Relaxed crystal structures

PtSO4 (C2/c), relaxed in HSE06:
{"group": "C2/c", "cell": {"a": 7.113, "b": 6.762, "c": 7.712, "beta": 102.65}, "sites": [["Pt", "4c", 0.25, 0.25, 0], ["S", "4e", 0, 0.0639, 0.25], ["O", "8f", 0.016, 0.1883, 0.0966], ["O", "8f", 0.1772, 0.0565, 0.7977]]}

Pt8(SO4)7(SeO4) (C2), relaxed in HSE06:
{"group": "C2", "cell": {"a": 14.326, "b": 13.552, "c": 9.337, "beta": 126.11}, "sites": [["Pt", "4c", 0.0015, 0, 0.2512], ["Pt", "4c", 0.0025, 0.4996, 0.748], ["Pt", "4c", 0.2483, 0.7471, 0.7439], ["Pt", "4c", 0.2495, 0.2494, 0.7523], ["Se", "2a", 0, 0.3393, 0], ["S", "2a", 0, 0.843, 0], ["S", "2b", 0, 0.1561, 0.5], ["S", "2b", 0, 0.657, 0.5], ["S", "4c", 0.2488, 0.0932, 0.0018], ["S", "4c", 0.2485, 0.4054, 0.5007], ["O", "4c", 0.0626, 0.9031, 0.9498], ["O", "4c", 0.0647, 0.0961, 0.4534], ["O", "4c", 0.065, 0.5967, 0.4542], ["O", "4c", 0.0753, 0.4052, 0.9525], ["O", "4c", 0.0845, 0.2181, 0.6535], ["O", "4c", 0.0838, 0.7194, 0.6533], ["O", "4c", 0.086, 0.7807, 0.1517], ["O", "4c", 0.09, 0.2691, 0.1732], ["O", "4c", 0.1614, 0.4648, 0.3445], ["O", "4c", 0.164, 0.0308, 0.8493], ["O", "4c", 0.1663, 0.532, 0.8436], ["O", "4c", 0.1672, 0.9701, 0.3503], ["O", "4c", 0.1851, 0.1536, 0.0495], ["O", "4c", 0.1858, 0.3466, 0.5522], ["O", "4c", 0.1864, 0.8444, 0.544], ["O", "4c", 0.187, 0.6526, 0.0464]]}

PbPt7(SO4)8 (P-1), relaxed in HSE06:
{"group": "P-1", "cell": {"a": 9.753, "b": 9.773, "c": 9.951, "alpha": 73.52, "beta": 61.56, "gamma": 64.17}, "sites": [["Pb", "1a", 0, 0, 0], ["Pt", "1b", 0, 0, 0.5], ["Pt", "1c", 0, 0.5, 0], ["Pt", "1d", 0.5, 0, 0], ["Pt", "1e", 0.5, 0.5, 0], ["Pt", "1f", 0.5, 0, 0.5], ["Pt", "1g", 0, 0.5, 0.5], ["Pt", "1h", 0.5, 0.5, 0.5], ["S", "2i", 0.1013, 0.6583, 0.6602], ["S", "2i", 0.1119, 0.1597, 0.6391], ["S", "2i", 0.3939, 0.3416, 0.8424], ["S", "2i", 0.4434, 0.8232, 0.8275], ["O", "2i", 0.0187, 0.6981, 0.386], ["O", "2i", 0.023, 0.1919, 0.361], ["O", "2i", 0.0508, 0.0343, 0.6618], ["O", "2i", 0.059, 0.5332, 0.6535], ["O", "2i", 0.095, 0.6385, 0.8166], ["O", "2i", 0.1277, 0.1565, 0.7777], ["O", "2i", 0.2279, 0.335, 0.954], ["O", "2i", 0.2675, 0.658, 0.5433], ["O", "2i", 0.2722, 0.1404, 0.5039], ["O", "2i", 0.2837, 0.8363, 0.9574], ["O", "2i", 0.4062, 0.3618, 0.6844], ["O", "2i", 0.4237, 0.4705, 0.8583], ["O", "2i", 0.4241, 0.8517, 0.6815], ["O", "2i", 0.4342, 0.3331, 0.1608], ["O", "2i", 0.4799, 0.8044, 0.1323], ["O", "2i", 0.4896, 0.0632, 0.1801]]}

Pt7Ge(SO4)8 (P-1), relaxed in HSEsol:
{"group": "P-1", "cell": {"a": 9.43, "b": 9.705, "c": 9.827, "alpha": 83.99, "beta": 62.33, "gamma": 64.25}, "sites": [["Pt", "1a", 0, 0, 0], ["Pt", "1b", 0, 0, 0.5], ["Pt", "1c", 0, 0.5, 0], ["Pt", "1d", 0.5, 0, 0], ["Pt", "1e", 0.5, 0.5, 0], ["Pt", "1f", 0.5, 0, 0.5], ["Pt", "1g", 0, 0.5, 0.5], ["Ge", "1h", 0.5, 0.5, 0.5], ["S", "2i", 0.2389, 0.6671, 0.3348], ["S", "2i", 0.2493, 0.6593, 0.8511], ["S", "2i", 0.2553, 0.158, 0.8412], ["S", "2i", 0.2565, 0.1583, 0.3423], ["O", "2i", 0.0922, 0.8047, 0.8753], ["O", "2i", 0.0919, 0.8193, 0.3517], ["O", "2i", 0.1015, 0.3054, 0.3665], ["O", "2i", 0.1043, 0.3072, 0.8625], ["O", "2i", 0.1876, 0.5457, 0.3266], ["O", "2i", 0.2073, 0.5325, 0.8354], ["O", "2i", 0.2085, 0.0318, 0.8407], ["O", "2i", 0.2118, 0.0299, 0.3461], ["O", "2i", 0.2782, 0.6601, 0.4633], ["O", "2i", 0.2824, 0.6509, 0.9848], ["O", "2i", 0.3019, 0.1601, 0.9644], ["O", "2i", 0.3055, 0.1641, 0.4632], ["O", "2i", 0.4003, 0.643, 0.1874], ["O", "2i", 0.4046, 0.6464, 0.7072], ["O", "2i", 0.4084, 0.1375, 0.1889], ["O", "2i", 0.4096, 0.1368, 0.6888]]}

MgPt7(SO4)8 (P-1), relaxed in r2SCAN:
{"group": "P-1", "cell": {"a": 8.815, "b": 9.769, "c": 9.807, "alpha": 88.61, "beta": 65.89, "gamma": 66.28}, "sites": [["Mg", "1a", 0, 0, 0], ["Pt", "1b", 0, 0, 0.5], ["Pt", "1c", 0, 0.5, 0], ["Pt", "1d", 0.5, 0, 0], ["Pt", "1e", 0.5, 0.5, 0], ["Pt", "1f", 0.5, 0, 0.5], ["Pt", "1g", 0, 0.5, 0.5], ["Pt", "1h", 0.5, 0.5, 0.5], ["S", "2i", 0.2483, 0.3385, 0.1617], ["S", "2i", 0.2493, 0.3384, 0.6615], ["S", "2i", 0.249, 0.838, 0.6634], ["S", "2i", 0.2538, 0.8388, 0.1635], ["O", "2i", 0.0884, 0.3606, 0.3079], ["O", "2i", 0.0892, 0.36, 0.808], ["O", "2i", 0.0935, 0.8619, 0.8093], ["O", "2i", 0.0944, 0.8575, 0.3091], ["O", "2i", 0.1978, 0.329, 0.0359], ["O", "2i", 0.199, 0.3301, 0.5356], ["O", "2i", 0.1993, 0.8454, 0.04], ["O", "2i", 0.2023, 0.8333, 0.5349], ["O", "2i", 0.2963, 0.4667, 0.1684], ["O", "2i", 0.2976, 0.4662, 0.6696], ["O", "2i", 0.3004, 0.9653, 0.6728], ["O", "2i", 0.3085, 0.962, 0.1772], ["O", "2i", 0.4097, 0.1933, 0.6387], ["O", "2i", 0.4096, 0.1937, 0.1382], ["O", "2i", 0.4114, 0.693, 0.6379], ["O", "2i", 0.4132, 0.6915, 0.1386]]}

Pt7Sn(SO4)8 (P-1), relaxed in HSE06:
{"group": "P-1", "cell": {"a": 9.737, "b": 9.774, "c": 9.997, "alpha": 73.18, "beta": 61.14, "gamma": 63.94}, "sites": [["Pt", "1a", 0, 0, 0], ["Pt", "1b", 0, 0, 0.5], ["Pt", "1c", 0, 0.5, 0], ["Pt", "1d", 0.5, 0, 0], ["Pt", "1e", 0.5, 0.5, 0], ["Pt", "1f", 0.5, 0, 0.5], ["Pt", "1g", 0, 0.5, 0.5], ["Sn", "1h", 0.5, 0.5, 0.5], ["S", "2i", 0.0611, 0.6738, 0.6706], ["S", "2i", 0.1038, 0.1582, 0.6574], ["S", "2i", 0.3913, 0.3406, 0.8585], ["S", "2i", 0.4002, 0.842, 0.8404], ["O", "2i", 0.0033, 0.4416, 0.3219], ["O", "2i", 0.0232, 0.6953, 0.3674], ["O", "2i", 0.0627, 0.1706, 0.3426], ["O", "2i", 0.072, 0.0296, 0.6441], ["O", "2i", 0.078, 0.6469, 0.8169], ["O", "2i", 0.0932, 0.1382, 0.8142], ["O", "2i", 0.2233, 0.6611, 0.5415], ["O", "2i", 0.2292, 0.3568, 0.9927], ["O", "2i", 0.2334, 0.8421, 0.9585], ["O", "2i", 0.2705, 0.1642, 0.5438], ["O", "2i", 0.3782, 0.347, 0.718], ["O", "2i", 0.4054, 0.862, 0.6851], ["O", "2i", 0.4429, 0.9672, 0.8459], ["O", "2i", 0.4501, 0.4663, 0.8391], ["O", "2i", 0.4745, 0.3079, 0.1386], ["O", "2i", 0.4778, 0.8029, 0.1173]]}

SrPt7(SO4)8 (P-1), relaxed in HSE06:
{"group": "P-1", "cell": {"a": 9.748, "b": 9.851, "c": 9.87, "alpha": 61.45, "beta": 74.24, "gamma": 63.33}, "sites": [["Sr", "1a", 0, 0, 0], ["Pt", "1b", 0, 0, 0.5], ["Pt", "1c", 0, 0.5, 0], ["Pt", "1d", 0.5, 0, 0], ["Pt", "1e", 0.5, 0.5, 0], ["Pt", "1f", 0.5, 0, 0.5], ["Pt", "1g", 0, 0.5, 0.5], ["Pt", "1h", 0.5, 0.5, 0.5], ["S", "2i", 0.1603, 0.1091, 0.6426], ["S", "2i", 0.178, 0.555, 0.1749], ["S", "2i", 0.3402, 0.8999, 0.3386], ["S", "2i", 0.3406, 0.3949, 0.8415], ["O", "2i", 0.0353, 0.0492, 0.6637], ["O", "2i", 0.066, 0.4876, 0.1818], ["O", "2i", 0.1377, 0.27, 0.5071], ["O", "2i", 0.1527, 0.5693, 0.3239], ["O", "2i", 0.1579, 0.1209, 0.7837], ["O", "2i", 0.1578, 0.7165, 0.0467], ["O", "2i", 0.1893, 0.0253, 0.3593], ["O", "2i", 0.1935, 0.5222, 0.8662], ["O", "2i", 0.3044, 0.979, 0.6167], ["O", "2i", 0.3344, 0.2298, 0.9519], ["O", "2i", 0.3366, 0.4339, 0.162], ["O", "2i", 0.3414, 0.7342, 0.4545], ["O", "2i", 0.3582, 0.9096, 0.1799], ["O", "2i", 0.3597, 0.41, 0.6814], ["O", "2i", 0.4667, 0.9376, 0.3483], ["O", "2i", 0.4712, 0.4191, 0.8614]]}

CaPt7(SO4)8 (P-1), relaxed in HSE06:
{"group": "P-1", "cell": {"a": 9.701, "b": 9.774, "c": 9.963, "alpha": 81.89, "beta": 61.06, "gamma": 63.55}, "sites": [["Ca", "1a", 0, 0, 0], ["Pt", "1b", 0, 0, 0.5], ["Pt", "1c", 0, 0.5, 0], ["Pt", "1d", 0.5, 0, 0], ["Pt", "1e", 0.5, 0.5, 0], ["Pt", "1f", 0.5, 0, 0.5], ["Pt", "1g", 0, 0.5, 0.5], ["Pt", "1h", 0.5, 0.5, 0.5], ["S", "2i", 0.2414, 0.341, 0.1582], ["S", "2i", 0.2431, 0.3412, 0.6599], ["S", "2i", 0.2501, 0.8399, 0.6484], ["S", "2i", 0.2646, 0.8295, 0.169], ["O", "2i", 0.0924, 0.3605, 0.8148], ["O", "2i", 0.0936, 0.3609, 0.3141], ["O", "2i", 0.0987, 0.849, 0.7922], ["O", "2i", 0.105, 0.8524, 0.3176], ["O", "2i", 0.19, 0.3362, 0.0417], ["O", "2i", 0.195, 0.3417, 0.54], ["O", "2i", 0.2181, 0.8547, 0.5155], ["O", "2i", 0.2251, 0.8451, 0.0427], ["O", "2i", 0.2857, 0.4696, 0.1474], ["O", "2i", 0.2899, 0.4667, 0.6558], ["O", "2i", 0.2917, 0.9653, 0.6642], ["O", "2i", 0.3199, 0.9459, 0.1768], ["O", "2i", 0.3911, 0.191, 0.639], ["O", "2i", 0.3939, 0.1937, 0.1342], ["O", "2i", 0.4058, 0.6744, 0.1527], ["O", "2i", 0.4058, 0.6944, 0.6227]]}

BePt7(SO4)8 (P-1), relaxed in HSE06:
{"group": "P-1", "cell": {"a": 9.286, "b": 9.676, "c": 9.805, "alpha": 86.12, "beta": 63.64, "gamma": 65.15}, "sites": [["Be", "1a", 0, 0, 0], ["Pt", "1b", 0, 0, 0.5], ["Pt", "1c", 0, 0.5, 0], ["Pt", "1d", 0.5, 0, 0], ["Pt", "1e", 0.5, 0.5, 0], ["Pt", "1f", 0.5, 0, 0.5], ["Pt", "1g", 0, 0.5, 0.5], ["Pt", "1h", 0.5, 0.5, 0.5], ["S", "2i", 0.237, 0.1517, 0.8565], ["S", "2i", 0.2476, 0.6705, 0.8445], ["S", "2i", 0.2549, 0.158, 0.3421], ["S", "2i", 0.2548, 0.657, 0.3413], ["O", "2i", 0.0944, 0.303, 0.8675], ["O", "2i", 0.0979, 0.3031, 0.3654], ["O", "2i", 0.0982, 0.8225, 0.8791], ["O", "2i", 0.1003, 0.804, 0.3624], ["O", "2i", 0.1718, 0.0335, 0.8727], ["O", "2i", 0.1966, 0.5458, 0.8399], ["O", "2i", 0.2089, 0.5291, 0.3373], ["O", "2i", 0.2115, 0.0279, 0.34], ["O", "2i", 0.2883, 0.159, 0.9777], ["O", "2i", 0.2987, 0.6628, 0.4675], ["O", "2i", 0.3009, 0.1655, 0.4669], ["O", "2i", 0.3033, 0.6662, 0.9657], ["O", "2i", 0.3947, 0.1183, 0.7067], ["O", "2i", 0.3993, 0.648, 0.6912], ["O", "2i", 0.4081, 0.139, 0.1922], ["O", "2i", 0.4112, 0.6357, 0.1931]]}

ZnPt7(SO4)8 (P-1), relaxed in HSE06:
{"group": "P-1", "cell": {"a": 9.43, "b": 9.798, "c": 9.799, "alpha": 85.05, "beta": 63.83, "gamma": 63.96}, "sites": [["Zn", "1a", 0, 0, 0], ["Pt", "1b", 0, 0, 0.5], ["Pt", "1c", 0, 0.5, 0], ["Pt", "1d", 0.5, 0, 0], ["Pt", "1e", 0.5, 0.5, 0], ["Pt", "1f", 0.5, 0, 0.5], ["Pt", "1g", 0, 0.5, 0.5], ["Pt", "1h", 0.5, 0.5, 0.5], ["S", "2i", 0.2494, 0.3422, 0.1575], ["S", "2i", 0.25, 0.3422, 0.6576], ["S", "2i", 0.2501, 0.8421, 0.6593], ["S", "2i", 0.2518, 0.8427, 0.1586], ["O", "2i", 0.0972, 0.363, 0.8069], ["O", "2i", 0.0968, 0.3637, 0.3066], ["O", "2i", 0.0991, 0.8622, 0.3073], ["O", "2i", 0.0997, 0.8644, 0.8077], ["O", "2i", 0.2023, 0.3386, 0.033], ["O", "2i", 0.2031, 0.3397, 0.5329], ["O", "2i", 0.2026, 0.8502, 0.0347], ["O", "2i", 0.206, 0.8435, 0.5319], ["O", "2i", 0.2949, 0.4681, 0.159], ["O", "2i", 0.2957, 0.4676, 0.6604], ["O", "2i", 0.2983, 0.9666, 0.6642], ["O", "2i", 0.3015, 0.9649, 0.1657], ["O", "2i", 0.4025, 0.1937, 0.6361], ["O", "2i", 0.4026, 0.194, 0.1356], ["O", "2i", 0.4034, 0.6926, 0.1365], ["O", "2i", 0.4039, 0.6934, 0.6354]]}
